Relaxed crystal structures

Na2SO3 (P-3), relaxed in optB86b-vdW:
{"group": "P-3", "cell": {"a": 5.479, "c": 6.074}, "sites": [["Na", "1a", 0, 0, 0], ["Na", "1b", 0, 0, 0.5], ["Na", "2d", "1/3", "2/3", 0.6569], ["S", "2d", "1/3", "2/3", 0.1618], ["O", "6g", 0.1174, 0.3809, 0.2659]]}

Na2SO3 (P-3), relaxed in r2SCAN+rVV10:
{"group": "P-3", "cell": {"a": 5.412, "c": 5.96}, "sites": [["Na", "1a", 0, 0, 0], ["Na", "1b", 0, 0, 0.5], ["Na", "2d", "1/3", "2/3", 0.6571], ["S", "2d", "1/3", "2/3", 0.1612], ["O", "6g", 0.1203, 0.3797, 0.2661]]}

SiS2F12 (R-3), relaxed in optB86b-vdW:
{"group": "R-3", "cell": {"a": 5.353, "c": 24.109}, "sites": [["Si", "3a", 0, 0, 0], ["S", "6c", 0, 0, 0.2489], ["F", "18f", 0.7279, 0.7498, 0.0408], ["F", "18f", 0.6131, 0.0627, 0.1194]]}

(SF3)(BF4) (Pnma), relaxed in optB86b-vdW:
{"group": "Pnma", "cell": {"a": 9.224, "b": 5.554, "c": 9.064}, "sites": [["S", "4c", 0.273, 0.25, 0.1073], ["B", "4c", 0.0201, 0.25, 0.6599], ["F", "4c", 0.8663, 0.25, 0.6573], ["F", "4c", 0.0744, 0.25, 0.5164], ["F", "8d", 0.0701, 0.0422, 0.7367], ["F", "4c", 0.2079, 0.25, 0.2643], ["F", "8d", 0.1769, 0.0414, 0.0465]]}

SO2Cl2 (Fdd2), relaxed in optB86b-vdW:
{"group": "Fdd2", "cell": {"a": 14.735, "b": 10.126, "c": 5.724}, "sites": [["S", "8a", 0, 0, 0], ["Cl", "16b", 0.0438, 0.8581, 0.2261], ["O", "16b", 0.0779, 0.0509, 0.8788]]}
